Relaxed structures from a DFT study of phenol adsorbed on Ir(111), with a quarter layer of O in fcc hollows (2×2)

They can include metastable forms and reference structures, such as a clean host or a free molecule. Learned potentials proposed many of the starting structures, and made any amorphous part.

A slab (C6H6Ir64O5), relaxed in r2SCAN+rVV10 with the first 32 atoms held:
81
Lattice="10.8437 0 0 -5.4218 9.3909 0 0 0 29" pbc="T T F"
Ir 0 1.565 5
Ir 2.711 1.565 5
Ir 5.422 1.565 5
Ir 8.133 1.565 5
Ir -1.355 3.913 5
Ir 1.355 3.913 5
Ir 4.066 3.913 5
Ir 6.777 3.913 5
Ir -2.711 6.261 5
Ir 0 6.261 5
Ir 2.711 6.261 5
Ir 5.422 6.261 5
Ir -4.066 8.608 5
Ir -1.355 8.608 5
Ir 1.355 8.608 5
Ir 4.066 8.608 5
Ir 1.355 0.783 7.213
Ir 4.066 0.783 7.213
Ir 6.777 0.783 7.213
Ir 9.488 0.783 7.213
Ir 0 3.13 7.213
Ir 2.711 3.13 7.213
Ir 5.422 3.13 7.213
Ir 8.133 3.13 7.213
Ir -1.355 5.478 7.213
Ir 1.355 5.478 7.213
Ir 4.066 5.478 7.213
Ir 6.777 5.478 7.213
Ir -2.711 7.826 7.213
Ir 0 7.826 7.213
Ir 2.711 7.826 7.213
Ir 5.422 7.826 7.213
Ir 0.001 -0.001 9.365
Ir 2.714 0.006 9.373
Ir 1.36 2.344 9.415
Ir 6.779 2.347 9.402
Ir -1.349 2.353 9.377
Ir 4.066 2.367 9.395
Ir -2.699 4.691 9.377
Ir 0.019 4.696 9.443
Ir 2.708 4.697 9.427
Ir 5.405 4.687 9.395
Ir -1.349 7.039 9.424
Ir 1.365 7.027 9.443
Ir 4.072 7.042 9.414
Ir 6.774 7.037 9.373
Ir 0.01 9.383 9.377
Ir 2.71 9.383 9.377
Ir 2.681 1.529 11.58
Ir 0.017 1.552 11.604
Ir 5.471 1.589 11.627
Ir 8.084 1.594 11.642
Ir -1.363 3.908 11.553
Ir 4.05 3.923 11.622
Ir 6.782 3.859 11.627
Ir -2.699 6.282 11.601
Ir -0.017 6.269 11.604
Ir 5.439 6.304 11.579
Ir -4.064 8.607 11.557
Ir -1.368 8.588 11.601
Ir 1.355 8.617 11.554
Ir 4.087 8.601 11.603
Ir 1.325 3.875 11.701
Ir 2.728 6.306 11.701
O 4.094 0.78 12.887
O 9.47 0.793 12.894
O 6.794 5.455 12.888
O -0.049 6.289 13.609
C 3.613 4.178 13.701
C 2.321 3.494 13.768
C 1.085 4.184 13.822
C 3.558 5.64 13.767
C 2.342 6.365 13.822
H 2.338 2.437 14.017
H 4.482 6.153 14.016
H 0.221 3.64 14.197
H 4.429 3.709 14.248
C 1.041 5.663 14.18
H 2.38 7.383 14.2
O 0.893 5.758 15.587
H 0.021 6.149 15.728

A slab (C6H6Ir64O5), relaxed in r2SCAN+rVV10 with the first 32 atoms held:
81
Lattice="10.8437 0 0 -5.4218 9.3909 0 0 0 29" pbc="T T F"
Ir 0 1.565 5
Ir 2.711 1.565 5
Ir 5.422 1.565 5
Ir 8.133 1.565 5
Ir -1.355 3.913 5
Ir 1.355 3.913 5
Ir 4.066 3.913 5
Ir 6.777 3.913 5
Ir -2.711 6.261 5
Ir 0 6.261 5
Ir 2.711 6.261 5
Ir 5.422 6.261 5
Ir -4.066 8.608 5
Ir -1.355 8.608 5
Ir 1.355 8.608 5
Ir 4.066 8.608 5
Ir 1.355 0.783 7.213
Ir 4.066 0.783 7.213
Ir 6.777 0.783 7.213
Ir 9.488 0.783 7.213
Ir 0 3.13 7.213
Ir 2.711 3.13 7.213
Ir 5.422 3.13 7.213
Ir 8.133 3.13 7.213
Ir -1.355 5.478 7.213
Ir 1.355 5.478 7.213
Ir 4.066 5.478 7.213
Ir 6.777 5.478 7.213
Ir -2.711 7.826 7.213
Ir 0 7.826 7.213
Ir 2.711 7.826 7.213
Ir 5.422 7.826 7.213
Ir 1.362 2.343 9.392
Ir 4.072 2.35 9.379
Ir 6.78 2.341 9.398
Ir -1.352 2.35 9.378
Ir -2.703 4.69 9.378
Ir 0 4.692 9.381
Ir 2.72 4.695 9.379
Ir 5.423 4.692 9.381
Ir -4.063 7.043 9.379
Ir -1.351 7.043 9.393
Ir 1.36 7.048 9.406
Ir 4.068 7.043 9.395
Ir -5.417 9.385 9.376
Ir -2.711 9.386 9.376
Ir 0.014 9.382 9.399
Ir 2.704 9.384 9.404
Ir 0.065 1.599 11.624
Ir 2.65 1.599 11.622
Ir 5.481 1.618 11.617
Ir 8.074 1.61 11.625
Ir 1.358 3.826 11.624
Ir -1.354 3.912 11.557
Ir 4.068 3.913 11.556
Ir 6.779 3.86 11.633
Ir -2.667 6.287 11.631
Ir -0.081 6.292 11.628
Ir 2.785 6.293 11.627
Ir 5.371 6.292 11.634
Ir -1.372 8.54 11.601
Ir 4.079 8.545 11.613
Ir -4.064 8.608 11.555
Ir 1.344 8.603 11.68
O 4.067 0.803 12.849
O 9.502 0.809 12.823
O 1.351 5.454 12.787
O 6.777 5.48 12.851
H 6.48 0.365 14.094
H -1.215 9.213 14.241
C 1.206 8.693 14.266
H 3.351 8.864 14.31
C 2.514 8.218 14.531
C 0.11 7.927 14.759
O -1.144 8.379 14.755
C 2.724 6.981 15.109
H 3.732 6.624 15.275
C 0.331 6.676 15.335
C 1.624 6.212 15.497
H -0.525 6.104 15.667
H 1.782 5.238 15.944

A slab (C6H6Ir64O5), relaxed in rev-vdW-DF2 with the first 32 atoms held:
81
Lattice="10.9141 0 0 -5.4571 9.4519 0 0 0 29.1885" pbc="T T F"
Ir 0 1.575 5.033
Ir 2.729 1.575 5.033
Ir 5.457 1.575 5.033
Ir 8.186 1.575 5.033
Ir -1.364 3.938 5.033
Ir 1.364 3.938 5.033
Ir 4.092 3.938 5.033
Ir 6.821 3.938 5.033
Ir -2.729 6.302 5.033
Ir 0 6.302 5.033
Ir 2.729 6.302 5.033
Ir 5.457 6.302 5.033
Ir -4.092 8.664 5.033
Ir -1.364 8.664 5.033
Ir 1.364 8.664 5.033
Ir 4.092 8.664 5.033
Ir 1.364 0.788 7.26
Ir 4.092 0.788 7.26
Ir 6.821 0.788 7.26
Ir 9.55 0.788 7.26
Ir 0 3.15 7.26
Ir 2.729 3.15 7.26
Ir 5.457 3.15 7.26
Ir 8.186 3.15 7.26
Ir -1.364 5.514 7.26
Ir 1.364 5.514 7.26
Ir 4.092 5.514 7.26
Ir 6.821 5.514 7.26
Ir -2.729 7.877 7.26
Ir 0 7.877 7.26
Ir 2.729 7.877 7.26
Ir 5.457 7.877 7.26
Ir -0.001 0.001 9.429
Ir 2.731 0.006 9.434
Ir -1.358 2.368 9.438
Ir -2.719 4.722 9.438
Ir 6.818 7.084 9.434
Ir 0.009 9.446 9.438
Ir 2.727 9.444 9.438
Ir 1.368 2.36 9.481
Ir 4.091 2.383 9.456
Ir 6.822 2.362 9.467
Ir 0.019 4.728 9.504
Ir 2.724 4.729 9.489
Ir 5.439 4.718 9.456
Ir -1.359 7.086 9.487
Ir 1.371 7.072 9.504
Ir 4.097 7.088 9.48
Ir -1.373 3.933 11.627
Ir -4.09 8.664 11.632
Ir 1.364 8.675 11.627
Ir 2.703 1.538 11.651
Ir 0.016 1.563 11.677
Ir 5.503 1.599 11.7
Ir 8.139 1.603 11.715
Ir 6.825 3.887 11.7
Ir 4.077 3.95 11.695
Ir -2.72 6.322 11.673
Ir -0.016 6.311 11.683
Ir 5.477 6.344 11.65
Ir -1.377 8.646 11.673
Ir 4.112 8.659 11.676
Ir 1.335 3.902 11.779
Ir 2.747 6.347 11.781
O 4.124 0.784 12.977
O 9.532 0.798 12.982
O 6.839 5.49 12.976
O -0.056 6.318 13.696
C 3.634 4.224 13.784
C 3.568 5.69 13.848
C 2.344 3.527 13.853
C 1.097 4.208 13.91
C 2.341 6.406 13.909
H 2.371 2.464 14.108
H 4.493 6.213 14.107
H 0.232 3.656 14.293
H 4.461 3.758 14.333
C 1.043 5.688 14.27
H 2.37 7.434 14.286
O 0.881 5.757 15.685
H 0.193 6.433 15.838

A slab (C6H6Ir64O5), relaxed in vdW-DF2 with the first 32 atoms held:
81
Lattice="11.2731 0 0 -5.6365 9.7628 0 0 0 30.1484" pbc="T T F"
Ir 0 1.627 5.198
Ir 2.818 1.627 5.198
Ir 5.637 1.627 5.198
Ir 8.455 1.627 5.198
Ir -1.409 4.068 5.198
Ir 1.409 4.068 5.198
Ir 4.227 4.068 5.198
Ir 7.045 4.068 5.198
Ir -2.818 6.509 5.198
Ir 0 6.509 5.198
Ir 2.818 6.509 5.198
Ir 5.637 6.509 5.198
Ir -4.227 8.949 5.198
Ir -1.409 8.949 5.198
Ir 1.409 8.949 5.198
Ir 4.227 8.949 5.198
Ir 1.409 0.814 7.499
Ir 4.227 0.814 7.499
Ir 7.045 0.814 7.499
Ir 9.864 0.814 7.499
Ir 0 3.254 7.499
Ir 2.818 3.254 7.499
Ir 5.637 3.254 7.499
Ir 8.455 3.254 7.499
Ir -1.409 5.695 7.499
Ir 1.409 5.695 7.499
Ir 4.227 5.695 7.499
Ir 7.045 5.695 7.499
Ir -2.818 8.136 7.499
Ir 0 8.136 7.499
Ir 2.818 8.136 7.499
Ir 5.637 8.136 7.499
Ir 0.001 0 9.726
Ir 2.823 0.005 9.733
Ir -1.405 2.445 9.738
Ir -2.807 4.878 9.739
Ir 7.043 7.315 9.733
Ir 0.009 9.756 9.739
Ir 2.817 9.758 9.738
Ir 1.411 2.436 9.78
Ir 7.042 2.443 9.774
Ir 4.225 2.464 9.766
Ir 0.023 4.88 9.816
Ir 2.82 4.881 9.79
Ir 5.616 4.873 9.766
Ir -1.401 7.317 9.795
Ir 1.422 7.303 9.816
Ir 4.232 7.323 9.779
Ir 2.742 1.596 12.039
Ir -1.423 4.059 11.996
Ir 5.625 6.59 12.04
Ir -4.222 8.946 12.006
Ir 1.41 8.966 11.996
Ir 0.055 1.626 12.076
Ir 5.717 1.678 12.114
Ir 8.361 1.682 12.131
Ir 1.363 4.026 12.143
Ir 7.042 3.974 12.114
Ir 4.194 4.087 12.094
Ir -0.006 6.513 12.077
Ir -2.762 6.56 12.084
Ir 2.83 6.569 12.135
Ir -1.426 8.876 12.083
Ir 4.256 8.903 12.075
O 4.256 0.811 13.304
O 9.839 0.828 13.314
O 7.062 5.672 13.304
O 0.06 6.489 14.15
C 3.738 4.339 14.319
C 2.453 3.656 14.402
C 1.214 4.343 14.384
C 3.705 5.791 14.409
C 2.5 6.537 14.379
H 2.464 2.595 14.617
H 4.636 6.301 14.623
H 0.339 3.808 14.738
C 1.169 5.844 14.716
H 2.539 7.562 14.734
H 4.587 3.84 14.774
O 1.015 5.942 16.163
H 0.157 6.381 16.306
